Relaxed point defects in SiB3 (Imma)

Each is one defect in a periodic cell, named by the atoms that it adds and removes. Nearby atoms may have rearranged, and its site needn't be the most stable one. Unless it was free, the lattice is the bulk crystal's, which may come from another functional.

One interstitial Fe atom (B96FeSi32, charge +4), loosely relaxed in r2SCAN:
129
Lattice="8.3643 0 6.2055 -8.3643 0 6.2055 0 -12.5546 0" pbc="T T T"
Si 0.009 -10.606 0.01
Si 0.004 -8.229 0.009
B -0.009 -11.618 1.706
B -0.008 -7.217 1.706
B -0.003 -5.412 1.676
B -0.005 -0.87 1.675
B -1.468 -12.537 2.135
B 1.453 -12.529 2.138
B -1.467 -6.298 2.135
B 1.455 -6.307 2.141
Si -1.97 -3.142 2.745
Si 1.864 -3.143 2.759
B -0.941 -11.141 3.108
B 0.915 -11.139 3.114
B -0.94 -7.698 3.107
B 0.915 -7.696 3.116
B -0.948 -4.869 3.071
B 0.907 -4.877 3.086
Si -4.187 -4.34 3.125
Si -4.196 -1.941 3.125
B -0.949 -1.413 3.071
B 0.906 -1.403 3.084
Si -1.945 -9.417 3.466
Si 1.917 -9.418 3.485
B -1.481 -6.263 4.054
B 1.444 -6.258 4.06
B -1.481 -0.019 4.054
B 1.444 -0.024 4.061
B -0.017 -11.684 4.521
B -0.019 -7.153 4.52
B -0.03 -5.348 4.482
B -0.029 -0.935 4.482
B -4.189 -11.694 4.773
B 4.175 -11.689 4.753
B -4.193 -7.142 4.773
B 4.171 -7.147 4.753
B -4.192 -5.339 4.826
B 4.172 -5.344 4.85
B -4.19 -0.943 4.826
B 4.174 -0.937 4.85
Fe 4.173 -3.141 5.061
B -5.657 -6.261 5.236
B -2.727 -6.263 5.233
B 2.697 -6.254 5.233
B 5.647 -6.255 5.233
B -5.655 -0.018 5.233
B -2.725 -0.02 5.236
B 2.699 -0.025 5.233
B 5.649 -0.027 5.233
Si -6.123 -9.417 5.778
Si -2.259 -9.419 5.784
Si 2.241 -9.418 5.791
Si 6.106 -9.418 5.788
B 3.239 -11.153 6.169
B 5.108 -11.153 6.17
B -5.12 -11.131 6.169
B -3.262 -11.133 6.171
Si -0.022 -10.607 6.215
Si -0.027 -8.23 6.215
B -5.12 -7.703 6.171
B -3.263 -7.705 6.169
B 3.238 -7.683 6.17
B 5.107 -7.682 6.169
B -5.121 -4.881 6.235
B -3.261 -4.881 6.233
B 3.234 -4.859 6.237
B 5.109 -4.861 6.237
Si -0.047 -4.351 6.182
Si -8.323 -4.349 6.184
Si -0.059 -1.932 6.183
B -5.122 -1.4 6.233
B -3.262 -1.4 6.235
B 3.237 -1.42 6.237
B 5.112 -1.422 6.236
Si -6.085 -3.14 6.602
Si -2.297 -3.141 6.602
Si 2.154 -3.143 6.589
Si 6.191 -3.139 6.59
B -5.663 -12.512 7.164
B -2.722 -12.516 7.167
B 2.703 -12.529 7.18
B 5.643 -12.53 7.177
B -5.661 -6.32 7.167
B -2.72 -6.324 7.164
B 2.703 -6.305 7.177
B 5.643 -6.307 7.18
B -4.191 -11.587 7.577
B 4.175 -11.639 7.573
B -4.191 -7.248 7.577
B 4.171 -7.197 7.573
B -4.189 -5.478 7.609
B 4.173 -5.409 7.64
B 4.173 -0.872 7.639
B -4.193 -0.803 7.609
B -0.01 -11.619 7.911
B -0.009 -7.218 7.911
B -0.013 -5.411 7.88
B -0.015 -0.869 7.881
B -1.473 -12.528 8.346
B 1.449 -12.537 8.341
B -1.472 -6.307 8.344
B 1.45 -6.298 8.341
Si -1.883 -3.139 8.963
Si 1.951 -3.139 8.95
Si -4.154 -4.333 9.242
Si -4.229 -1.948 9.241
B -0.933 -11.14 9.321
B 0.922 -11.138 9.312
Si -4.186 -10.597 9.276
Si 4.179 -10.613 9.276
Si -4.195 -8.238 9.275
Si 4.167 -8.223 9.276
B -0.933 -7.696 9.319
B 0.923 -7.695 9.314
B -0.925 -4.878 9.289
B 0.931 -4.868 9.277
B -0.925 -1.404 9.291
B 0.93 -1.412 9.277
Si -1.934 -9.417 9.693
Si 1.926 -9.419 9.677
B -1.462 -6.257 10.266
B 1.463 -6.262 10.26
B -1.463 -0.023 10.265
B 1.463 -0.018 10.26
B 0 -11.683 10.726
B -0.001 -7.152 10.726
B 0.01 -5.346 10.688
B 0.011 -0.933 10.687
Si 0.028 -1.93 12.388

One interstitial Fe atom (B96FeSi32, atomic moments summing to 2 μB), loosely relaxed in r2SCAN:
129
Lattice="8.3643 0 6.2055 -8.3643 0 6.2055 0 -12.5546 0" pbc="T T T"
Si 0.005 -10.608 0.015
Si -0.004 -8.225 0.015
B 0 -11.615 1.713
B 0.003 -7.219 1.715
B 0.006 -5.416 1.682
B 0.001 -0.863 1.681
B -1.46 -12.528 2.144
B 1.464 -12.529 2.135
B -1.457 -6.304 2.144
B 1.466 -6.306 2.139
Si -1.933 -3.14 2.717
Si 1.913 -3.14 2.681
B -0.926 -11.137 3.12
B 0.932 -11.138 3.115
B -0.927 -7.695 3.12
B 0.931 -7.696 3.12
B -0.925 -4.869 3.084
B 0.931 -4.868 3.083
Si -4.176 -4.334 3.115
Si -4.189 -1.947 3.115
B -0.927 -1.41 3.086
B 0.928 -1.41 3.079
Si -1.931 -9.415 3.5
Si 1.935 -9.417 3.5
B -1.461 -6.26 4.068
B 1.465 -6.262 4.064
B -1.459 -0.017 4.068
B 1.466 -0.017 4.059
B 0.005 -11.682 4.521
B 0.002 -7.151 4.523
B 0.002 -5.347 4.49
B 0.004 -0.931 4.488
B -4.18 -11.686 4.782
B 4.183 -11.673 4.78
B 4.181 -7.161 4.779
B -4.185 -7.148 4.784
B 4.183 -5.361 4.83
B -4.184 -5.344 4.815
B -4.181 -0.935 4.813
B 4.18 -0.928 4.824
B -5.647 -6.258 5.241
B -2.72 -6.259 5.239
B 2.715 -6.274 5.242
B 5.648 -6.277 5.24
B -5.645 -0.02 5.237
B -2.718 -0.021 5.239
B 2.718 -0.002 5.236
B 5.645 -0.006 5.24
Fe 4.189 -3.128 5.271
Si -6.116 -9.416 5.803
Si -2.25 -9.417 5.803
Si 2.249 -9.416 5.802
Si 6.115 -9.419 5.802
B -5.111 -11.14 6.182
B -3.252 -11.139 6.184
B 3.25 -11.137 6.185
B 5.115 -11.139 6.187
Si 0.006 -10.608 6.22
Si -0.008 -8.225 6.221
B -5.113 -7.694 6.186
B -3.254 -7.694 6.183
B 3.248 -7.695 6.188
B 5.115 -7.696 6.187
B -5.11 -4.863 6.223
B -3.254 -4.864 6.22
B 3.249 -4.893 6.235
B 5.118 -4.893 6.234
Si 0.015 -4.349 6.189
Si 0.022 -1.926 6.187
Si 8.328 -1.926 6.188
B -5.112 -1.416 6.217
B -3.254 -1.417 6.219
B 3.235 -1.388 6.235
B 5.121 -1.39 6.235
Si -6.132 -3.141 6.57
Si -2.233 -3.142 6.573
Si 2.171 -3.135 6.603
Si 6.2 -3.141 6.601
B -5.648 -12.53 7.162
B -2.718 -12.531 7.164
B 2.712 -12.52 7.181
B 5.649 -12.524 7.181
B -5.646 -6.303 7.167
B -2.718 -6.304 7.165
B 2.711 -6.31 7.183
B 5.654 -6.313 7.182
B -4.183 -11.614 7.588
B 4.181 -11.613 7.598
B -4.182 -7.219 7.59
B 4.183 -7.22 7.598
B -4.181 -5.427 7.618
B 4.184 -5.429 7.635
B -4.184 -0.85 7.613
B 4.179 -0.853 7.634
B -0.003 -11.615 7.919
B -0.002 -7.219 7.919
B -0.003 -5.416 7.888
B -0.005 -0.864 7.887
B -1.466 -12.529 8.343
B 1.457 -12.53 8.349
B -1.465 -6.305 8.342
B 1.458 -6.307 8.351
Si -1.914 -3.138 8.882
Si 1.932 -3.143 8.927
B -0.931 -11.139 9.324
B 0.926 -11.138 9.325
Si -4.175 -10.606 9.286
Si 4.186 -10.606 9.293
Si -4.19 -8.228 9.286
Si 4.178 -8.226 9.293
B -0.933 -7.696 9.322
B 0.925 -7.696 9.327
B -0.93 -4.869 9.286
B 0.925 -4.87 9.293
Si -4.171 -4.315 9.291
Si -4.191 -1.962 9.276
B -0.931 -1.412 9.287
B 0.925 -1.411 9.289
Si -1.936 -9.417 9.706
Si 1.93 -9.419 9.705
B -1.467 -6.262 10.266
B 1.458 -6.263 10.275
B -1.466 -0.018 10.268
B 1.46 -0.019 10.272
B -0.003 -11.683 10.727
B -0.006 -7.152 10.727
B -0.005 -5.348 10.696
B -0.003 -0.932 10.694
Si -0.004 -4.35 12.395

One interstitial Fe atom (B96FeSi32, charge -2), loosely relaxed in r2SCAN:
129
Lattice="8.3643 0 6.2055 -8.3643 0 6.2055 0 -12.5546 0" pbc="T T T"
Si 0.013 -10.61 0.014
Si -0.012 -8.224 0.014
B 0.004 -11.612 1.715
B 0.003 -7.221 1.716
B 0.008 -5.419 1.679
B 0.008 -0.859 1.679
B -1.458 -12.526 2.141
B 1.466 -12.526 2.14
B -1.459 -6.306 2.14
B 1.464 -6.308 2.141
Si -1.924 -3.138 2.646
Si 1.928 -3.14 2.675
B -0.93 -11.139 3.121
B 0.932 -11.136 3.12
B -0.934 -7.692 3.119
B 0.927 -7.698 3.122
B -0.924 -4.866 3.077
B 0.932 -4.867 3.079
Si -4.176 -4.339 3.104
Si 4.191 -4.308 3.145
Si 4.172 -1.973 3.144
B -0.923 -1.412 3.08
B 0.933 -1.411 3.078
Si -1.935 -9.415 3.507
Si 1.933 -9.416 3.507
B -1.464 -6.256 4.065
B 1.464 -6.266 4.064
B -1.459 -0.021 4.067
B 1.468 -0.012 4.061
B 0.002 -11.685 4.52
B -0.004 -7.149 4.522
B 0.001 -5.344 4.49
B 0.005 -0.933 4.489
B -4.178 -11.69 4.789
B 4.183 -11.659 4.783
B 4.179 -7.174 4.784
B -4.186 -7.144 4.788
B 4.182 -5.377 4.82
B -4.184 -5.338 4.818
B -4.18 -0.941 4.819
B 4.18 -0.902 4.82
B 5.648 -12.55 5.243
B 2.717 -12.546 5.241
B -5.647 -6.252 5.246
B -2.721 -6.255 5.245
B 2.714 -6.283 5.243
B 5.647 -6.288 5.241
B -5.643 -0.024 5.245
B -2.717 -0.027 5.246
Fe 4.182 -3.139 5.397
Si -6.109 -9.417 5.806
Si -2.255 -9.417 5.806
Si 2.25 -9.415 5.804
Si 6.114 -9.418 5.805
B -5.109 -11.143 6.188
B -3.249 -11.145 6.19
B 3.251 -11.131 6.19
B 5.119 -11.135 6.193
Si 0.011 -10.61 6.22
Si -0.014 -8.224 6.219
B -5.116 -7.689 6.19
B -3.256 -7.691 6.188
B 3.243 -7.698 6.193
B 5.111 -7.702 6.19
B -5.107 -4.854 6.23
B -3.256 -4.858 6.228
B 3.272 -4.891 6.218
B 5.1 -4.896 6.216
Si 0.071 -4.35 6.192
Si 8.304 -4.349 6.192
Si 0.061 -1.93 6.191
Si 8.294 -1.929 6.193
B -5.108 -1.422 6.228
B -3.257 -1.425 6.23
B 3.263 -1.383 6.216
B 5.091 -1.388 6.218
Si 2.178 -3.138 6.508
Si 6.186 -3.144 6.509
Si -6.14 -3.139 6.581
Si -2.223 -3.141 6.575
B -5.644 -12.535 7.168
B -2.719 -12.537 7.17
B 2.707 -12.525 7.168
B 5.655 -12.529 7.172
B -5.645 -6.296 7.17
B -2.721 -6.299 7.168
B 2.708 -6.304 7.172
B 5.656 -6.309 7.168
B -4.181 -11.624 7.595
B 4.182 -11.613 7.599
B -4.184 -7.21 7.595
B 4.181 -7.22 7.6
B -4.182 -5.409 7.635
B 4.184 -5.439 7.628
B -4.182 -0.87 7.636
B 4.179 -0.839 7.628
B -0.004 -11.613 7.922
B -0.005 -7.221 7.921
B -0.009 -5.42 7.885
B -0.009 -0.86 7.885
B -1.465 -12.527 8.347
B 1.458 -12.528 8.346
B -1.467 -6.307 8.346
B 1.457 -6.308 8.347
Si 1.921 -3.142 8.846
Si -1.927 -3.138 8.877
B -0.928 -11.135 9.328
B 0.933 -11.142 9.324
Si -4.169 -10.608 9.289
Si 4.188 -10.611 9.297
Si -4.196 -8.225 9.289
Si 4.176 -8.222 9.297
B -0.933 -7.697 9.325
B 0.929 -7.695 9.326
B -0.934 -4.868 9.283
B 0.922 -4.867 9.286
Si 4.173 -1.942 9.31
B -0.933 -1.412 9.286
B 0.924 -1.414 9.283
Si -1.933 -9.418 9.713
Si 1.934 -9.419 9.71
B -1.469 -6.267 10.267
B 1.458 -6.258 10.273
B -1.465 -0.013 10.27
B 1.463 -0.023 10.271
B 0.003 -11.684 10.727
B -0.003 -7.149 10.726
B -0.006 -5.346 10.695
B -0.001 -0.934 10.695

One interstitial Fe atom (B96FeSi32, charge -1, atomic moments summing to 1.4 μB), loosely relaxed in r2SCAN:
129
Lattice="8.3643 0 6.2055 -8.3643 0 6.2055 0 -12.5546 0" pbc="T T T"
Si 0.016 -10.608 0.015
Si -0.012 -8.226 0.016
B 0.002 -11.611 1.716
B 0.006 -7.221 1.715
B 0.012 -5.421 1.683
B 0.004 -0.858 1.684
B -1.46 -12.525 2.144
B 1.464 -12.527 2.14
B -1.456 -6.306 2.141
B 1.469 -6.31 2.141
Si -1.928 -3.138 2.698
Si 1.921 -3.142 2.673
B -0.929 -11.136 3.122
B 0.933 -11.137 3.121
B -0.93 -7.695 3.118
B 0.931 -7.7 3.121
B -0.921 -4.87 3.083
B 0.934 -4.872 3.082
Si -4.171 -4.335 3.111
Si -4.193 -1.944 3.11
B -0.926 -1.407 3.086
B 0.929 -1.411 3.08
Si -1.935 -9.415 3.5
Si 1.939 -9.418 3.499
B -1.46 -6.261 4.065
B 1.467 -6.268 4.064
B -1.461 -0.017 4.069
B 1.465 -0.015 4.063
B 0.002 -11.682 4.522
B 0 -7.154 4.522
B 0.004 -5.35 4.49
B 0.002 -0.93 4.491
B -4.182 -11.688 4.785
B 4.183 -11.668 4.78
B 4.181 -7.166 4.78
B -4.183 -7.145 4.785
B 4.181 -5.367 4.819
B -4.18 -5.34 4.817
B -4.185 -0.939 4.817
B 4.182 -0.913 4.819
B -5.645 -6.255 5.243
B -2.717 -6.258 5.241
B 2.716 -6.28 5.245
B 5.649 -6.279 5.241
B -5.648 -0.022 5.241
B -2.72 -0.025 5.243
B 2.715 0 5.241
B 5.648 0 5.245
Fe 4.183 -3.139 5.299
Si -6.114 -9.416 5.8
Si -2.251 -9.418 5.801
Si 2.249 -9.416 5.809
Si 6.115 -9.418 5.81
B -5.113 -11.14 6.184
B -3.253 -11.142 6.185
B 3.25 -11.135 6.186
B 5.116 -11.138 6.191
Si 0.011 -10.608 6.221
Si -0.017 -8.227 6.22
B -5.112 -7.692 6.185
B -3.252 -7.694 6.184
B 3.247 -7.696 6.19
B 5.113 -7.699 6.186
B -5.106 -4.857 6.225
B -3.246 -4.859 6.222
B 3.266 -4.889 6.227
B 5.109 -4.895 6.224
Si 0.074 -4.365 6.192
Si 8.344 -4.354 6.193
Si 0.02 -1.926 6.193
Si 8.291 -1.913 6.192
B -5.119 -1.42 6.222
B -3.259 -1.422 6.225
B 3.253 -1.384 6.224
B 5.097 -1.391 6.227
Si -6.145 -3.143 6.578
Si -2.219 -3.136 6.568
Si 2.147 -3.137 6.575
Si 6.217 -3.142 6.579
B -5.65 -12.53 7.164
B -2.722 -12.532 7.166
B 2.706 -12.524 7.172
B 5.652 -12.525 7.176
B -5.643 -6.302 7.166
B -2.715 -6.304 7.164
B 2.711 -6.309 7.176
B 5.658 -6.31 7.172
B -4.185 -11.617 7.59
B 4.18 -11.615 7.597
B -4.18 -7.217 7.59
B 4.184 -7.219 7.597
B -4.177 -5.421 7.619
B 4.186 -5.432 7.629
B -4.188 -0.858 7.619
B 4.178 -0.847 7.629
B -0.007 -11.612 7.921
B -0.003 -7.223 7.921
B -0.005 -5.422 7.888
B -0.012 -0.858 7.888
B -1.469 -12.524 8.346
B 1.455 -12.527 8.347
B -1.465 -6.308 8.346
B 1.46 -6.31 8.349
Si -1.922 -3.138 8.884
Si 1.928 -3.141 8.907
B -0.932 -11.133 9.327
B 0.929 -11.139 9.323
Si -4.17 -10.604 9.286
Si 4.189 -10.61 9.294
Si -4.195 -8.23 9.286
Si 4.175 -8.224 9.294
B -0.933 -7.697 9.326
B 0.928 -7.698 9.327
B -0.93 -4.869 9.285
B 0.926 -4.872 9.291
Si -4.182 -4.315 9.301
Si -4.181 -1.964 9.301
B -0.934 -1.407 9.287
B 0.921 -1.409 9.288
Si -1.94 -9.416 9.704
Si 1.934 -9.419 9.708
B -1.466 -6.264 10.268
B 1.461 -6.263 10.274
B -1.468 -0.011 10.27
B 1.459 -0.018 10.27
B -0.001 -11.68 10.727
B -0.003 -7.152 10.727
B -0.002 -5.349 10.696
B -0.004 -0.929 10.695

One interstitial Fe atom (B96FeSi32, charge +1, atomic moments summing to 2.8 μB), loosely relaxed in r2SCAN:
129
Lattice="8.3643 0 6.2055 -8.3643 0 6.2055 0 -12.5546 0" pbc="T T T"
Si 0.01 -10.607 0.015
Si -0.001 -8.226 0.015
B 0.001 -11.616 1.712
B 0.003 -7.218 1.712
B 0.007 -5.414 1.683
B 0.003 -0.865 1.683
B -1.46 -12.531 2.142
B 1.464 -12.529 2.138
B -1.458 -6.301 2.14
B 1.466 -6.306 2.14
Si -1.933 -3.139 2.746
Si 1.91 -3.141 2.695
B -0.927 -11.138 3.118
B 0.93 -11.137 3.117
B -0.928 -7.697 3.116
B 0.928 -7.696 3.119
B -0.925 -4.871 3.086
B 0.929 -4.871 3.087
Si -4.177 -4.337 3.118
Si -4.188 -1.943 3.118
B -0.927 -1.408 3.088
B 0.928 -1.408 3.085
Si -1.932 -9.416 3.496
Si 1.933 -9.418 3.5
B -1.463 -6.263 4.064
B 1.462 -6.264 4.065
B -1.461 -0.015 4.067
B 1.463 -0.018 4.062
B 0.002 -11.68 4.522
B -0.001 -7.154 4.522
B -0.001 -5.35 4.491
B 0 -0.93 4.49
B -4.18 -11.685 4.781
B 4.184 -11.677 4.779
B 4.18 -7.157 4.779
B -4.185 -7.149 4.781
B 4.181 -5.359 4.819
B -4.183 -5.345 4.815
B -4.181 -0.934 4.814
B 4.182 -0.92 4.819
B -5.647 -6.26 5.238
B -2.72 -6.261 5.236
B 2.712 -6.27 5.241
B 5.65 -6.27 5.239
Fe 4.18 -3.139 5.225
B -5.645 -0.018 5.235
B -2.718 -0.019 5.238
B 2.714 -0.009 5.239
B 5.651 -0.01 5.241
Si -6.116 -9.416 5.798
Si -2.25 -9.418 5.798
Si 2.249 -9.416 5.803
Si 6.115 -9.418 5.801
B -5.111 -11.138 6.18
B -3.252 -11.137 6.183
B 3.25 -11.141 6.184
B 5.114 -11.14 6.186
Si 0 -10.608 6.22
Si -0.011 -8.227 6.221
B -5.113 -7.697 6.183
B -3.254 -7.696 6.181
B 3.249 -7.694 6.186
B 5.114 -7.693 6.184
B -5.111 -4.868 6.22
B -3.252 -4.867 6.218
B 3.229 -4.877 6.231
B 5.134 -4.876 6.229
Si -0.005 -4.35 6.188
Si -0.016 -1.93 6.188
B -5.113 -1.411 6.218
B -3.253 -1.411 6.22
B 3.229 -1.404 6.229
B 5.134 -1.403 6.231
Si -6.118 -3.139 6.585
Si -2.248 -3.141 6.591
Si 2.138 -3.139 6.639
Si 6.226 -3.139 6.636
B -5.649 -12.526 7.163
B -2.717 -12.528 7.166
B 2.715 -12.525 7.178
B 5.647 -12.526 7.18
B -5.647 -6.306 7.166
B -2.716 -6.308 7.163
B 2.716 -6.308 7.18
B 5.649 -6.309 7.178
B -4.183 -11.609 7.587
B 4.181 -11.619 7.595
B -4.182 -7.224 7.587
B 4.183 -7.215 7.595
B -4.181 -5.436 7.608
B 4.183 -5.417 7.632
B 4.18 -0.862 7.632
B -4.184 -0.844 7.608
B -0.003 -11.616 7.918
B -0.001 -7.218 7.918
B -0.004 -5.415 7.889
B -0.008 -0.865 7.889
B -1.467 -12.528 8.345
B 1.457 -12.533 8.346
B -1.465 -6.305 8.343
B 1.459 -6.303 8.348
Si -1.91 -3.139 8.897
Si 1.931 -3.141 8.948
B -0.929 -11.138 9.324
B 0.928 -11.137 9.321
Si -4.176 -10.605 9.285
Si 4.186 -10.607 9.29
Si -4.188 -8.23 9.285
Si 4.178 -8.226 9.29
B -0.93 -7.697 9.322
B 0.926 -7.696 9.323
B -0.928 -4.871 9.29
B 0.926 -4.871 9.293
Si -4.173 -4.327 9.271
Si -4.193 -1.951 9.27
B -0.93 -1.409 9.293
B 0.925 -1.408 9.292
Si -1.933 -9.416 9.708
Si 1.931 -9.418 9.702
B -1.464 -6.262 10.268
B 1.46 -6.264 10.272
B -1.463 -0.016 10.27
B 1.462 -0.017 10.27
B 0.001 -11.679 10.727
B -0.003 -7.154 10.727
B -0.001 -5.35 10.696
B 0.001 -0.929 10.696
Si 0.016 -4.35 12.394
Si 0.004 -1.929 12.394

One interstitial Fe atom (B96FeSi32, charge +3, atomic moments summing to 4.3 μB), loosely relaxed in r2SCAN:
129
Lattice="8.3643 0 6.2055 -8.3643 0 6.2055 0 -12.5546 0" pbc="T T T"
Si 0.017 -10.607 0.014
Si 0.008 -8.228 0.014
B 0.002 -11.617 1.708
B 0.005 -7.217 1.708
B 0.006 -5.41 1.682
B 0.002 -0.87 1.682
B -1.457 -12.532 2.14
B 1.465 -12.532 2.138
B -1.455 -6.3 2.139
B 1.467 -6.304 2.14
Si 1.896 -3.14 2.705
Si -1.942 -3.139 2.775
B -0.924 -11.138 3.114
B 0.93 -11.138 3.115
B -0.925 -7.698 3.112
B 0.929 -7.695 3.117
B -0.929 -4.872 3.084
B 0.926 -4.871 3.089
Si -4.177 -4.338 3.124
Si -4.188 -1.941 3.124
B -0.932 -1.408 3.085
B 0.924 -1.407 3.087
Si -1.93 -9.416 3.492
Si 1.93 -9.418 3.499
B -1.465 -6.266 4.06
B 1.46 -6.259 4.061
B -1.464 -0.012 4.062
B 1.46 -0.023 4.06
B 0.002 -11.68 4.522
B -0.001 -7.154 4.522
B -0.007 -5.35 4.488
B -0.007 -0.93 4.488
B -4.181 -11.686 4.781
B 4.182 -11.671 4.776
B 4.181 -7.163 4.776
B -4.184 -7.148 4.781
B 4.183 -5.359 4.82
B -4.183 -5.35 4.815
B -4.182 -0.929 4.815
B 4.181 -0.92 4.82
B -5.648 -6.263 5.235
B -2.717 -6.265 5.232
B 2.708 -6.27 5.24
B 5.655 -6.272 5.24
B -5.647 -0.014 5.233
B -2.717 -0.016 5.235
B 2.708 -0.008 5.24
B 5.655 -0.009 5.24
Fe 4.183 -3.139 5.256
Si -6.116 -9.416 5.791
Si -2.249 -9.418 5.791
Si 2.243 -9.416 5.799
Si 6.122 -9.418 5.801
B -5.112 -11.135 6.179
B -3.253 -11.133 6.181
B 3.252 -11.137 6.184
B 5.112 -11.137 6.186
Si -0.009 -10.607 6.22
Si -0.018 -8.227 6.22
B -5.112 -7.701 6.181
B -3.253 -7.699 6.179
B 3.251 -7.697 6.186
B 5.111 -7.697 6.184
B -5.114 -4.875 6.217
B -3.249 -4.874 6.214
B 3.232 -4.882 6.24
B 5.134 -4.883 6.239
Si -8.292 -4.352 6.182
Si -0.062 -4.351 6.181
Si -8.303 -1.928 6.182
Si -0.073 -1.927 6.182
B -5.116 -1.405 6.214
B -3.251 -1.404 6.216
B 3.23 -1.397 6.239
B 5.132 -1.397 6.24
Si -6.092 -3.139 6.602
Si -2.273 -3.14 6.601
Si 2.125 -3.14 6.657
Si 6.238 -3.139 6.659
B -5.652 -12.523 7.163
B -2.715 -12.525 7.165
B 2.708 -12.52 7.177
B 5.654 -12.522 7.178
B -5.65 -6.309 7.165
B -2.713 -6.311 7.163
B 2.71 -6.311 7.178
B 5.656 -6.314 7.177
B -4.184 -11.606 7.586
B 4.182 -11.624 7.592
B -4.181 -7.228 7.586
B 4.182 -7.21 7.592
B -4.18 -5.448 7.596
B 4.184 -5.421 7.644
B 4.18 -0.858 7.644
B -4.185 -0.831 7.596
B -0.006 -11.617 7.914
B -0.003 -7.217 7.914
B -0.002 -5.409 7.888
B -0.007 -0.87 7.888
B -1.467 -12.53 8.345
B 1.454 -12.534 8.344
B -1.465 -6.302 8.343
B 1.456 -6.302 8.346
Si -1.896 -3.139 8.91
Si 1.942 -3.14 8.983
B -0.929 -11.139 9.322
B 0.924 -11.137 9.318
Si -4.178 -10.6 9.28
Si 4.188 -10.605 9.291
Si -4.187 -8.234 9.28
Si 4.176 -8.229 9.291
B -0.93 -7.696 9.32
B 0.924 -7.696 9.32
B -0.924 -4.872 9.292
B 0.932 -4.871 9.291
Si -4.167 -4.335 9.26
Si -4.198 -1.944 9.26
B -0.927 -1.409 9.294
B 0.929 -1.407 9.289
Si -1.931 -9.416 9.702
Si 1.929 -9.418 9.697
B -1.461 -6.257 10.265
B 1.464 -6.267 10.267
B -1.461 -0.021 10.266
B 1.464 -0.014 10.265
B 0 -11.68 10.727
B -0.002 -7.154 10.728
B 0.006 -5.349 10.693
B 0.006 -0.93 10.693
